Relaxed structures from a DFT study of an adlayer of N(CH3)2 on Si-terminated IrSi(011) (axes b < a < c)

They can include metastable forms and reference structures, such as a clean host or a free molecule. Learned potentials proposed many of the starting structures, and made any amorphous part.

A slab (C2H6Ir48NSi48), relaxed in rev-vdW-DF2 with the first 48 atoms held:
105
Lattice="13.176 0 0 -5.5698 11.9409 0 0 0 25" pbc="T T F"
Si 6.923 2.416 6
Si -0.296 2.818 6
Si 2.237 5.401 6
Si 8.194 5.803 6
Si -2.449 8.386 6
Si 3.507 8.788 6
Si 6.04 11.371 6
Si -1.179 11.774 6
Ir 0.398 0.6 6.788
Ir 4.62 2.107 6.788
Ir 8.888 3.585 6.788
Ir -0.066 5.092 6.788
Ir 4.201 6.571 6.788
Ir 8.423 8.078 6.788
Ir -0.485 9.556 6.788
Ir 3.737 11.063 6.788
Ir 6.696 0.194 7.05
Ir 10.963 1.672 7.05
Ir 2.009 3.179 7.05
Ir 6.277 4.657 7.05
Ir -2.677 6.164 7.05
Ir 1.59 7.643 7.05
Ir 5.812 9.15 7.05
Ir -3.096 10.628 7.05
Si 2.703 0.961 7.837
Si 8.66 1.364 7.837
Si 11.193 3.947 7.837
Si 3.973 4.349 7.837
Si 6.506 6.932 7.837
Si -0.713 7.334 7.837
Si 1.82 9.917 7.837
Si 7.777 10.319 7.837
Si 12.434 0.724 8.916
Si 5.215 1.126 8.916
Si 7.747 3.709 8.916
Si 0.528 4.111 8.916
Si 3.061 6.694 8.916
Si 9.018 7.096 8.916
Si -1.625 9.68 8.916
Si 4.331 10.082 8.916
Ir 10.131 0.415 9.704
Ir 1.222 1.894 9.704
Ir 5.444 3.401 9.704
Ir 9.712 4.879 9.704
Ir 0.758 6.386 9.704
Ir 5.025 7.864 9.704
Ir -3.929 9.371 9.704
Ir 0.339 10.849 9.704
Ir 7.524 1.504 9.913
Ir -1.375 2.975 9.911
Ir 2.838 4.488 9.911
Ir 7.111 5.956 9.905
Ir -1.851 7.478 9.909
Ir 2.428 8.948 9.912
Ir 6.634 10.457 9.904
Ir -2.257 11.932 9.895
Si 3.513 2.269 10.743
Si 9.505 2.651 10.746
Si -1.172 5.26 10.739
Si 4.815 5.638 10.747
Si 7.321 8.246 10.738
Si 0.131 8.624 10.738
Si 2.627 11.23 10.745
Si -4.554 11.602 10.725
Si 0.111 2.142 11.885
Si 6.144 2.505 11.885
Si 8.598 5.132 11.88
Si 1.464 5.489 11.883
Si 3.923 8.128 11.886
Si -3.271 8.492 11.922
Si -0.767 11.108 11.876
Si 5.258 11.456 11.878
Ir -3.077 10.818 12.533
Ir 6.851 0.293 12.601
Ir 10.984 1.857 12.588
Ir 2.162 3.272 12.588
Ir 6.291 4.841 12.592
Ir -2.519 6.265 12.576
Ir 1.611 7.832 12.584
Ir 5.995 9.247 12.566
Ir 4.203 1.354 12.808
Ir 8.38 2.893 12.809
Ir -0.48 4.34 12.801
Ir 3.695 5.887 12.813
Ir 8.007 7.314 12.768
Ir -1.003 8.86 12.793
Ir 3.322 10.312 12.807
Ir 7.493 11.818 12.77
Si 9.107 0.653 13.414
Si 1.859 1.039 13.401
Si 4.411 3.637 13.407
Si 10.361 4.055 13.411
Si -0.27 6.626 13.403
Si 5.686 7.046 13.409
Si 0.977 10.017 13.413
Si 8.221 9.616 13.656
N 8.384 9.593 15.383
H -2.974 10.658 15.376
H 6.564 8.589 15.731
C -3.616 10.098 16.072
C 7.474 8.885 16.269
H -3.015 9.267 16.488
H 7.946 7.98 16.696
H -3.91 10.76 16.906
H 7.176 9.543 17.105

A slab (C2H6Ir48NSi48), relaxed in rev-vdW-DF2 with the first 48 atoms held:
105
Lattice="13.176 0 0 -5.5698 11.9409 0 0 0 25" pbc="T T F"
Si 6.923 2.416 6
Si -0.296 2.818 6
Si 2.237 5.401 6
Si 8.194 5.803 6
Si -2.449 8.386 6
Si 3.507 8.788 6
Si 6.04 11.371 6
Si -1.179 11.774 6
Ir 0.398 0.6 6.788
Ir 4.62 2.107 6.788
Ir 8.888 3.585 6.788
Ir -0.066 5.092 6.788
Ir 4.201 6.571 6.788
Ir 8.423 8.078 6.788
Ir -0.485 9.556 6.788
Ir 3.737 11.063 6.788
Ir 6.696 0.194 7.05
Ir 10.963 1.672 7.05
Ir 2.009 3.179 7.05
Ir 6.277 4.657 7.05
Ir -2.677 6.164 7.05
Ir 1.59 7.643 7.05
Ir 5.812 9.15 7.05
Ir -3.096 10.628 7.05
Si 2.703 0.961 7.837
Si 8.66 1.364 7.837
Si 11.193 3.947 7.837
Si 3.973 4.349 7.837
Si 6.506 6.932 7.837
Si -0.713 7.334 7.837
Si 1.82 9.917 7.837
Si 7.777 10.319 7.837
Si 12.434 0.724 8.916
Si 5.215 1.126 8.916
Si 7.747 3.709 8.916
Si 0.528 4.111 8.916
Si 3.061 6.694 8.916
Si 9.018 7.096 8.916
Si -1.625 9.68 8.916
Si 4.331 10.082 8.916
Ir 10.131 0.415 9.704
Ir 1.222 1.894 9.704
Ir 5.444 3.401 9.704
Ir 9.712 4.879 9.704
Ir 0.758 6.386 9.704
Ir 5.025 7.864 9.704
Ir -3.929 9.371 9.704
Ir 0.339 10.849 9.704
Ir 7.524 1.504 9.913
Ir -1.374 2.978 9.91
Ir 2.84 4.488 9.914
Ir 7.112 5.958 9.907
Ir -1.851 7.478 9.909
Ir 2.429 8.949 9.912
Ir 6.633 10.457 9.904
Ir -2.256 11.935 9.895
Si 9.505 2.652 10.744
Si -1.172 5.26 10.741
Si 7.316 8.248 10.736
Si 0.133 8.624 10.736
Si 2.625 11.231 10.749
Si -4.554 11.603 10.72
Si 3.513 2.271 10.752
Si 4.819 5.639 10.751
Si 0.12 2.149 11.888
Si 6.149 2.515 11.887
Si 8.602 5.136 11.88
Si 1.466 5.491 11.884
Si 3.923 8.131 11.887
Si -3.267 8.496 11.921
Si -0.759 11.119 11.876
Si 5.257 11.456 11.879
Ir -3.064 10.827 12.515
Ir 6.855 0.302 12.609
Ir 10.992 1.855 12.582
Ir 2.166 3.277 12.604
Ir 6.299 4.853 12.599
Ir -2.519 6.269 12.578
Ir 1.612 7.835 12.584
Ir 5.982 9.247 12.567
Ir 4.212 1.364 12.82
Ir 8.387 2.896 12.81
Ir -0.479 4.343 12.805
Ir 3.695 5.89 12.815
Ir 8.006 7.331 12.769
Ir -1.002 8.866 12.79
Ir 3.32 10.316 12.811
Ir 7.495 11.808 12.769
Si 9.112 0.657 13.417
Si 1.868 1.038 13.395
Si 4.419 3.647 13.413
Si 10.366 4.056 13.408
Si -0.27 6.632 13.403
Si 5.68 7.054 13.423
Si 0.977 10.022 13.414
Si 8.207 9.609 13.656
H 8.473 7.413 15.367
N 8.458 9.521 15.366
H -4.735 11.603 15.683
C 8.617 8.256 16.062
C -4.593 10.67 16.245
H -3.543 8.166 16.492
H -3.6 10.695 16.73
H 7.884 8.165 16.886
H 7.814 10.635 17.038

A slab (C2H6Ir48NSi48), relaxed in rev-vdW-DF2 with the first 48 atoms held:
105
Lattice="13.176 0 0 -5.5698 11.9409 0 0 0 25" pbc="T T F"
Si 6.923 2.416 6
Si -0.296 2.818 6
Si 2.237 5.401 6
Si 8.194 5.803 6
Si -2.449 8.386 6
Si 3.507 8.788 6
Si 6.04 11.371 6
Si -1.179 11.774 6
Ir 0.398 0.6 6.788
Ir 4.62 2.107 6.788
Ir 8.888 3.585 6.788
Ir -0.066 5.092 6.788
Ir 4.201 6.571 6.788
Ir 8.423 8.078 6.788
Ir -0.485 9.556 6.788
Ir 3.737 11.063 6.788
Ir 6.696 0.194 7.05
Ir 10.963 1.672 7.05
Ir 2.009 3.179 7.05
Ir 6.277 4.657 7.05
Ir -2.677 6.164 7.05
Ir 1.59 7.643 7.05
Ir 5.812 9.15 7.05
Ir -3.096 10.628 7.05
Si 2.703 0.961 7.837
Si 8.66 1.364 7.837
Si 11.193 3.947 7.837
Si 3.973 4.349 7.837
Si 6.506 6.932 7.837
Si -0.713 7.334 7.837
Si 1.82 9.917 7.837
Si 7.777 10.319 7.837
Si 12.434 0.724 8.916
Si 5.215 1.126 8.916
Si 7.747 3.709 8.916
Si 0.528 4.111 8.916
Si 3.061 6.694 8.916
Si 9.018 7.096 8.916
Si -1.625 9.68 8.916
Si 4.331 10.082 8.916
Ir 10.131 0.415 9.704
Ir 1.222 1.894 9.704
Ir 5.444 3.401 9.704
Ir 9.712 4.879 9.704
Ir 0.758 6.386 9.704
Ir 5.025 7.864 9.704
Ir -3.929 9.371 9.704
Ir 0.339 10.849 9.704
Ir 7.524 1.504 9.913
Ir -1.375 2.975 9.911
Ir 2.838 4.488 9.911
Ir 7.111 5.956 9.905
Ir -1.851 7.478 9.909
Ir 2.428 8.948 9.912
Ir 6.634 10.457 9.904
Ir -2.257 11.932 9.895
Si 3.513 2.269 10.742
Si 9.505 2.651 10.746
Si -1.172 5.26 10.739
Si 4.815 5.638 10.747
Si 7.321 8.246 10.738
Si 0.131 8.624 10.738
Si 2.627 11.23 10.745
Si -4.554 11.602 10.725
Si 0.11 2.142 11.885
Si 6.144 2.505 11.885
Si 8.598 5.132 11.88
Si 1.463 5.49 11.883
Si 3.923 8.128 11.886
Si -3.271 8.492 11.922
Si -0.768 11.108 11.876
Si 5.258 11.456 11.877
Ir -3.078 10.818 12.534
Ir 6.851 0.293 12.601
Ir 10.983 1.857 12.588
Ir 2.162 3.272 12.588
Ir 6.291 4.841 12.592
Ir -2.519 6.265 12.576
Ir 1.611 7.832 12.584
Ir 5.994 9.247 12.566
Ir 4.202 1.355 12.808
Ir 8.38 2.893 12.81
Ir -0.481 4.34 12.801
Ir 3.694 5.887 12.813
Ir 8.006 7.315 12.768
Ir -1.004 8.86 12.794
Ir 3.322 10.312 12.807
Ir 7.493 11.818 12.77
Si 9.107 0.654 13.414
Si 1.858 1.039 13.4
Si 4.411 3.637 13.407
Si 10.361 4.055 13.411
Si -0.27 6.626 13.404
Si 5.685 7.046 13.409
Si 0.976 10.017 13.413
Si 8.221 9.616 13.657
N 8.379 9.596 15.384
H -2.993 10.684 15.383
H 6.568 8.572 15.728
C -3.631 10.119 16.077
C 7.472 8.882 16.269
H -3.022 9.296 16.499
H 7.953 7.985 16.702
H -3.937 10.779 16.908
H 7.163 9.539 17.101

A slab (C2H6Ir48NSi48), relaxed in rev-vdW-DF2 with the first 48 atoms held:
105
Lattice="13.176 0 0 -5.5698 11.9409 0 0 0 25" pbc="T T F"
Si 6.923 2.416 6
Si -0.296 2.818 6
Si 2.237 5.401 6
Si 8.194 5.803 6
Si -2.449 8.386 6
Si 3.507 8.788 6
Si 6.04 11.371 6
Si -1.179 11.774 6
Ir 0.398 0.6 6.788
Ir 4.62 2.107 6.788
Ir 8.888 3.585 6.788
Ir -0.066 5.092 6.788
Ir 4.201 6.571 6.788
Ir 8.423 8.078 6.788
Ir -0.485 9.556 6.788
Ir 3.737 11.063 6.788
Ir 6.696 0.194 7.05
Ir 10.963 1.672 7.05
Ir 2.009 3.179 7.05
Ir 6.277 4.657 7.05
Ir -2.677 6.164 7.05
Ir 1.59 7.643 7.05
Ir 5.812 9.15 7.05
Ir -3.096 10.628 7.05
Si 2.703 0.961 7.837
Si 8.66 1.364 7.837
Si 11.193 3.947 7.837
Si 3.973 4.349 7.837
Si 6.506 6.932 7.837
Si -0.713 7.334 7.837
Si 1.82 9.917 7.837
Si 7.777 10.319 7.837
Si 12.434 0.724 8.916
Si 5.215 1.126 8.916
Si 7.747 3.709 8.916
Si 0.528 4.111 8.916
Si 3.061 6.694 8.916
Si 9.018 7.096 8.916
Si -1.625 9.68 8.916
Si 4.331 10.082 8.916
Ir 10.131 0.415 9.704
Ir 1.222 1.894 9.704
Ir 5.444 3.401 9.704
Ir 9.712 4.879 9.704
Ir 0.758 6.386 9.704
Ir 5.025 7.864 9.704
Ir -3.929 9.371 9.704
Ir 0.339 10.849 9.704
Ir 7.524 1.504 9.913
Ir -1.374 2.978 9.911
Ir 2.84 4.488 9.915
Ir 7.112 5.958 9.907
Ir -1.851 7.478 9.909
Ir 2.429 8.949 9.912
Ir 6.634 10.457 9.903
Ir -2.256 11.936 9.896
Si 9.505 2.652 10.744
Si -1.172 5.261 10.741
Si 7.316 8.247 10.736
Si 0.133 8.624 10.736
Si 2.625 11.232 10.749
Si -4.553 11.603 10.719
Si 3.512 2.271 10.754
Si 4.819 5.639 10.751
Si 0.121 2.15 11.888
Si 6.148 2.515 11.887
Si 8.602 5.136 11.88
Si 1.466 5.491 11.885
Si 3.922 8.13 11.888
Si -3.268 8.497 11.921
Si -0.759 11.12 11.876
Si 5.256 11.456 11.878
Ir -3.065 10.828 12.517
Ir 6.855 0.303 12.609
Ir 10.992 1.855 12.581
Ir 2.166 3.277 12.607
Ir 6.299 4.854 12.599
Ir -2.52 6.269 12.579
Ir 1.611 7.835 12.584
Ir 5.98 9.246 12.565
Ir 4.212 1.365 12.821
Ir 8.387 2.896 12.81
Ir -0.479 4.344 12.805
Ir 3.696 5.89 12.815
Ir 8.007 7.332 12.772
Ir -1.002 8.867 12.788
Ir 3.319 10.316 12.811
Ir 7.495 11.808 12.766
Si 9.112 0.658 13.417
Si 1.867 1.038 13.398
Si 4.42 3.648 13.414
Si 10.366 4.056 13.408
Si -0.27 6.632 13.403
Si 5.68 7.054 13.426
Si 0.977 10.023 13.414
Si 8.201 9.61 13.653
H 8.719 7.45 15.357
N 8.455 9.54 15.363
H -4.943 11.613 15.664
C 8.704 8.293 16.066
C -4.749 10.697 16.24
H -3.492 8.323 16.578
H 7.924 8.103 16.826
H -3.79 10.811 16.778
H 7.622 10.596 16.99

A slab (C2H6Ir48NSi48), relaxed in rev-vdW-DF2 with the first 48 atoms held:
105
Lattice="13.176 0 0 -5.5698 11.9409 0 0 0 25" pbc="T T F"
Si 6.923 2.416 6
Si -0.296 2.818 6
Si 2.237 5.401 6
Si 8.194 5.803 6
Si -2.449 8.386 6
Si 3.507 8.788 6
Si 6.04 11.371 6
Si -1.179 11.774 6
Ir 0.398 0.6 6.788
Ir 4.62 2.107 6.788
Ir 8.888 3.585 6.788
Ir -0.066 5.092 6.788
Ir 4.201 6.571 6.788
Ir 8.423 8.078 6.788
Ir -0.485 9.556 6.788
Ir 3.737 11.063 6.788
Ir 6.696 0.194 7.05
Ir 10.963 1.672 7.05
Ir 2.009 3.179 7.05
Ir 6.277 4.657 7.05
Ir -2.677 6.164 7.05
Ir 1.59 7.643 7.05
Ir 5.812 9.15 7.05
Ir -3.096 10.628 7.05
Si 2.703 0.961 7.837
Si 8.66 1.364 7.837
Si 11.193 3.947 7.837
Si 3.973 4.349 7.837
Si 6.506 6.932 7.837
Si -0.713 7.334 7.837
Si 1.82 9.917 7.837
Si 7.777 10.319 7.837
Si 12.434 0.724 8.916
Si 5.215 1.126 8.916
Si 7.747 3.709 8.916
Si 0.528 4.111 8.916
Si 3.061 6.694 8.916
Si 9.018 7.096 8.916
Si -1.625 9.68 8.916
Si 4.331 10.082 8.916
Ir 10.131 0.415 9.704
Ir 1.222 1.894 9.704
Ir 5.444 3.401 9.704
Ir 9.712 4.879 9.704
Ir 0.758 6.386 9.704
Ir 5.025 7.864 9.704
Ir -3.929 9.371 9.704
Ir 0.339 10.849 9.704
Ir 7.522 1.508 9.909
Ir -1.374 2.979 9.912
Ir 2.83 4.487 9.904
Ir 7.117 5.965 9.895
Ir -1.849 7.475 9.913
Ir 2.429 8.948 9.911
Ir 6.643 10.459 9.915
Ir -2.261 11.928 9.907
Si 3.512 2.278 10.736
Si 9.506 2.654 10.736
Si -1.178 5.261 10.749
Si 4.819 5.633 10.72
Si 0.133 8.623 10.744
Si 2.631 11.231 10.741
Si 7.316 8.241 10.753
Si -4.554 11.609 10.751
Si 0.12 2.16 11.887
Si 6.106 2.525 11.921
Si 8.614 5.149 11.876
Si 1.454 5.486 11.879
Si 3.923 8.12 11.888
Si -3.224 8.486 11.887
Si -0.771 11.106 11.88
Si 5.269 11.462 11.884
Ir 6.308 4.856 12.515
Ir 6.854 0.298 12.578
Ir 10.985 1.864 12.584
Ir 2.179 3.276 12.567
Ir -2.518 6.273 12.609
Ir 1.619 7.825 12.582
Ir 5.969 9.247 12.605
Ir -3.074 10.823 12.599
Ir 4.203 1.361 12.77
Ir 8.371 2.895 12.789
Ir -0.483 4.346 12.811
Ir 3.692 5.837 12.769
Ir 8.015 7.335 12.82
Ir -0.985 8.866 12.81
Ir 3.324 10.314 12.805
Ir 7.499 11.86 12.815
Si 9.103 0.661 13.403
Si 1.877 1.083 13.424
Si 10.35 4.052 13.414
Si -0.261 6.628 13.417
Si 5.671 7.008 13.396
Si 8.222 9.618 13.413
Si 0.993 10.026 13.408
Si 4.404 3.638 13.656
H 4.693 1.443 15.365
N 4.655 3.55 15.366
H 4.622 5.633 15.683
C 4.821 2.286 16.063
C 4.768 4.701 16.246
H 5.835 2.207 16.501
H 5.759 4.732 16.735
H 4.083 2.186 16.88
H 3.996 4.66 17.035

A slab (C4H12Ir48N2Si48), relaxed in rev-vdW-DF2 with the first 48 atoms held:
114
Lattice="13.176 0 0 -5.5698 11.9409 0 0 0 25" pbc="T T F"
Si 6.923 2.416 6
Si -0.296 2.818 6
Si 2.237 5.401 6
Si 8.194 5.803 6
Si -2.449 8.386 6
Si 3.507 8.788 6
Si 6.04 11.371 6
Si -1.179 11.774 6
Ir 0.398 0.6 6.788
Ir 4.62 2.107 6.788
Ir 8.888 3.585 6.788
Ir -0.066 5.092 6.788
Ir 4.201 6.571 6.788
Ir 8.423 8.078 6.788
Ir -0.485 9.556 6.788
Ir 3.737 11.063 6.788
Ir 6.696 0.194 7.05
Ir 10.963 1.672 7.05
Ir 2.009 3.179 7.05
Ir 6.277 4.657 7.05
Ir -2.677 6.164 7.05
Ir 1.59 7.643 7.05
Ir 5.812 9.15 7.05
Ir -3.096 10.628 7.05
Si 2.703 0.961 7.837
Si 8.66 1.364 7.837
Si 11.193 3.947 7.837
Si 3.973 4.349 7.837
Si 6.506 6.932 7.837
Si -0.713 7.334 7.837
Si 1.82 9.917 7.837
Si 7.777 10.319 7.837
Si 12.434 0.724 8.916
Si 5.215 1.126 8.916
Si 7.747 3.709 8.916
Si 0.528 4.111 8.916
Si 3.061 6.694 8.916
Si 9.018 7.096 8.916
Si -1.625 9.68 8.916
Si 4.331 10.082 8.916
Ir 10.131 0.415 9.704
Ir 1.222 1.894 9.704
Ir 5.444 3.401 9.704
Ir 9.712 4.879 9.704
Ir 0.758 6.386 9.704
Ir 5.025 7.864 9.704
Ir -3.929 9.371 9.704
Ir 0.339 10.849 9.704
Ir 7.513 1.496 9.898
Ir -1.375 2.966 9.884
Ir 2.837 4.491 9.911
Ir 7.118 5.96 9.909
Ir -1.848 7.476 9.893
Ir 2.421 8.941 9.908
Ir 6.639 10.464 9.909
Ir -2.259 11.932 9.913
Si 3.51 2.273 10.74
Si 9.509 2.643 10.713
Si -1.175 5.249 10.715
Si 4.82 5.637 10.737
Si 7.318 8.245 10.726
Si 2.634 11.23 10.742
Si -4.551 11.603 10.739
Si 0.127 8.619 10.754
Si 0.103 2.132 11.871
Si 6.137 2.486 11.875
Si 8.631 5.089 11.925
Si 1.445 5.482 11.891
Si 3.901 8.111 11.881
Si -3.22 8.48 11.874
Si -0.762 11.106 11.89
Si 5.22 11.473 11.926
Ir 10.966 1.857 12.513
Ir -2.521 6.264 12.501
Ir 6.88 0.284 12.574
Ir 2.151 3.27 12.582
Ir 6.297 4.829 12.567
Ir 1.596 7.809 12.604
Ir 5.97 9.239 12.563
Ir -3.074 10.81 12.6
Ir 8.381 2.855 12.735
Ir 4.198 1.351 12.803
Ir -0.529 4.305 12.768
Ir 3.69 5.867 12.801
Ir 8.01 7.305 12.776
Ir -0.991 8.868 12.823
Ir 3.323 10.29 12.767
Ir 7.486 11.832 12.793
Si 1.854 1.058 13.413
Si 4.415 3.632 13.402
Si -0.307 6.593 13.393
Si 5.677 7.028 13.396
Si 8.219 9.589 13.402
Si 1.002 10.022 13.411
Si 9.109 0.668 13.65
Si 10.349 3.986 13.639
H 11.236 1.405 15.347
H 8.096 3.818 15.316
N 10.158 4.251 15.341
N 9.286 0.611 15.376
H -0.991 4.726 15.657
H 1.78 11.805 15.729
C 10.55 0.891 16.037
C 8.875 4.16 16.015
C -1.939 4.677 16.212
C 8.297 0.022 16.262
H 8.57 5.147 16.413
H 5.467 11.896 16.374
H -2.145 5.671 16.651
H 3.072 10.995 16.673
H 10.389 1.53 16.925
H 8.923 3.45 16.862
H -1.807 3.958 17.043
H 8.1 0.701 17.113

A slab (C4H12Ir48N2Si48), relaxed in rev-vdW-DF2 with the first 48 atoms held:
114
Lattice="13.176 0 0 -5.5698 11.9409 0 0 0 25" pbc="T T F"
Si 6.923 2.416 6
Si -0.296 2.818 6
Si 2.237 5.401 6
Si 8.194 5.803 6
Si -2.449 8.386 6
Si 3.507 8.788 6
Si 6.04 11.371 6
Si -1.179 11.774 6
Ir 0.398 0.6 6.788
Ir 4.62 2.107 6.788
Ir 8.888 3.585 6.788
Ir -0.066 5.092 6.788
Ir 4.201 6.571 6.788
Ir 8.423 8.078 6.788
Ir -0.485 9.556 6.788
Ir 3.737 11.063 6.788
Ir 6.696 0.194 7.05
Ir 10.963 1.672 7.05
Ir 2.009 3.179 7.05
Ir 6.277 4.657 7.05
Ir -2.677 6.164 7.05
Ir 1.59 7.643 7.05
Ir 5.812 9.15 7.05
Ir -3.096 10.628 7.05
Si 2.703 0.961 7.837
Si 8.66 1.364 7.837
Si 11.193 3.947 7.837
Si 3.973 4.349 7.837
Si 6.506 6.932 7.837
Si -0.713 7.334 7.837
Si 1.82 9.917 7.837
Si 7.777 10.319 7.837
Si 12.434 0.724 8.916
Si 5.215 1.126 8.916
Si 7.747 3.709 8.916
Si 0.528 4.111 8.916
Si 3.061 6.694 8.916
Si 9.018 7.096 8.916
Si -1.625 9.68 8.916
Si 4.331 10.082 8.916
Ir 10.131 0.415 9.704
Ir 1.222 1.894 9.704
Ir 5.444 3.401 9.704
Ir 9.712 4.879 9.704
Ir 0.758 6.386 9.704
Ir 5.025 7.864 9.704
Ir -3.929 9.371 9.704
Ir 0.339 10.849 9.704
Ir 7.521 1.506 9.91
Ir -1.375 2.975 9.91
Ir 2.83 4.484 9.904
Ir 7.112 5.953 9.888
Ir -1.852 7.477 9.91
Ir 2.428 8.946 9.91
Ir 6.633 10.454 9.904
Ir -2.261 11.923 9.888
Si 3.515 2.27 10.732
Si 9.503 2.65 10.734
Si -1.176 5.259 10.736
Si 4.814 5.631 10.722
Si 7.318 8.241 10.732
Si 0.13 8.621 10.734
Si 2.627 11.23 10.736
Si -4.559 11.602 10.722
Si 0.107 2.136 11.887
Si 6.092 2.506 11.923
Si 8.591 5.12 11.873
Si 1.451 5.469 11.877
Si 3.91 8.107 11.887
Si -3.281 8.476 11.923
Si -0.781 11.091 11.873
Si 5.254 11.439 11.877
Ir 6.279 4.832 12.527
Ir -3.094 10.802 12.526
Ir 6.842 0.28 12.581
Ir 10.974 1.846 12.574
Ir 2.177 3.254 12.56
Ir -2.531 6.25 12.581
Ir 1.601 7.816 12.574
Ir 5.98 9.225 12.56
Ir 4.191 1.331 12.762
Ir 8.36 2.876 12.789
Ir -0.49 4.328 12.796
Ir 3.682 5.841 12.768
Ir 7.994 7.302 12.762
Ir -1.012 8.846 12.789
Ir 3.313 10.298 12.796
Ir 7.485 11.812 12.768
Si 9.096 0.642 13.399
Si 1.861 1.034 13.39
Si 10.342 4.036 13.408
Si -0.277 6.613 13.399
Si 5.664 7.005 13.391
Si 0.969 10.007 13.408
Si 4.405 3.627 13.648
Si 8.209 9.598 13.647
N 4.568 3.609 15.377
H 6.332 4.76 15.38
N 8.372 9.58 15.376
H -3.033 10.719 15.376
H 2.803 2.508 15.716
H 6.6 8.491 15.718
C 5.715 4.167 16.071
C -3.65 10.128 16.067
C 3.695 2.85 16.257
C 7.496 8.825 16.257
H 6.356 3.363 16.485
H -3.013 9.319 16.476
H 4.214 1.968 16.679
H 8.01 7.938 16.675
H 5.388 4.809 16.909
H -3.97 10.77 16.909
H 3.361 3.484 17.097
H 7.171 9.459 17.101

A slab (C4H12Ir48N2Si48), relaxed in rev-vdW-DF2 with the first 48 atoms held:
114
Lattice="13.176 0 0 -5.5698 11.9409 0 0 0 25" pbc="T T F"
Si 6.923 2.416 6
Si -0.296 2.818 6
Si 2.237 5.401 6
Si 8.194 5.803 6
Si -2.449 8.386 6
Si 3.507 8.788 6
Si 6.04 11.371 6
Si -1.179 11.774 6
Ir 0.398 0.6 6.788
Ir 4.62 2.107 6.788
Ir 8.888 3.585 6.788
Ir -0.066 5.092 6.788
Ir 4.201 6.571 6.788
Ir 8.423 8.078 6.788
Ir -0.485 9.556 6.788
Ir 3.737 11.063 6.788
Ir 6.696 0.194 7.05
Ir 10.963 1.672 7.05
Ir 2.009 3.179 7.05
Ir 6.277 4.657 7.05
Ir -2.677 6.164 7.05
Ir 1.59 7.643 7.05
Ir 5.812 9.15 7.05
Ir -3.096 10.628 7.05
Si 2.703 0.961 7.837
Si 8.66 1.364 7.837
Si 11.193 3.947 7.837
Si 3.973 4.349 7.837
Si 6.506 6.932 7.837
Si -0.713 7.334 7.837
Si 1.82 9.917 7.837
Si 7.777 10.319 7.837
Si 12.434 0.724 8.916
Si 5.215 1.126 8.916
Si 7.747 3.709 8.916
Si 0.528 4.111 8.916
Si 3.061 6.694 8.916
Si 9.018 7.096 8.916
Si -1.625 9.68 8.916
Si 4.331 10.082 8.916
Ir 10.131 0.415 9.704
Ir 1.222 1.894 9.704
Ir 5.444 3.401 9.704
Ir 9.712 4.879 9.704
Ir 0.758 6.386 9.704
Ir 5.025 7.864 9.704
Ir -3.929 9.371 9.704
Ir 0.339 10.849 9.704
Ir 7.516 1.498 9.904
Ir -1.377 2.967 9.888
Ir 2.834 4.492 9.91
Ir 7.114 5.96 9.91
Ir -1.856 7.469 9.904
Ir 2.426 8.937 9.887
Ir 6.637 10.462 9.91
Ir -2.259 11.931 9.91
Si 3.51 2.274 10.736
Si 9.501 2.646 10.722
Si -1.171 5.255 10.732
Si 4.816 5.636 10.733
Si 7.313 8.244 10.736
Si 0.129 8.617 10.72
Si 2.632 11.225 10.732
Si -4.557 11.606 10.734
Si 0.101 2.135 11.873
Si 6.138 2.483 11.878
Si 8.596 5.121 11.887
Si 1.404 5.491 11.924
Si 3.905 8.105 11.872
Si -3.236 8.454 11.877
Si -0.777 11.092 11.887
Si 5.208 11.462 11.925
Ir 10.965 1.847 12.529
Ir 1.592 7.816 12.527
Ir 6.863 0.269 12.559
Ir 2.155 3.265 12.579
Ir 6.287 4.831 12.574
Ir -2.51 6.239 12.559
Ir 5.959 9.235 12.58
Ir -3.086 10.801 12.573
Ir 4.196 1.342 12.795
Ir 8.368 2.856 12.767
Ir -0.496 4.316 12.762
Ir 3.674 5.861 12.788
Ir 7.999 7.313 12.795
Ir -1.005 8.827 12.765
Ir 3.308 10.286 12.761
Ir 7.477 11.832 12.789
Si 1.852 1.051 13.407
Si 4.409 3.627 13.398
Si 10.35 4.02 13.392
Si 5.655 7.022 13.407
Si 8.212 9.598 13.398
Si 0.977 9.99 13.39
Si 9.09 0.643 13.647
Si -0.284 6.614 13.645
N 9.254 0.62 15.375
H 11.022 1.764 15.376
N -0.127 6.603 15.374
H 1.673 7.696 15.371
H -1.936 5.576 15.714
H 1.914 11.468 15.714
C 10.412 1.161 16.065
C 1.042 7.12 16.064
C -1.032 5.884 16.256
C 2.811 11.799 16.254
H 11.055 0.348 16.456
H 1.658 6.294 16.47
H -0.549 4.985 16.686
H 3.327 10.91 16.665
H 10.098 1.79 16.918
H 0.741 7.769 16.906
H 8.057 0.487 17.102
H -1.341 6.537 17.092
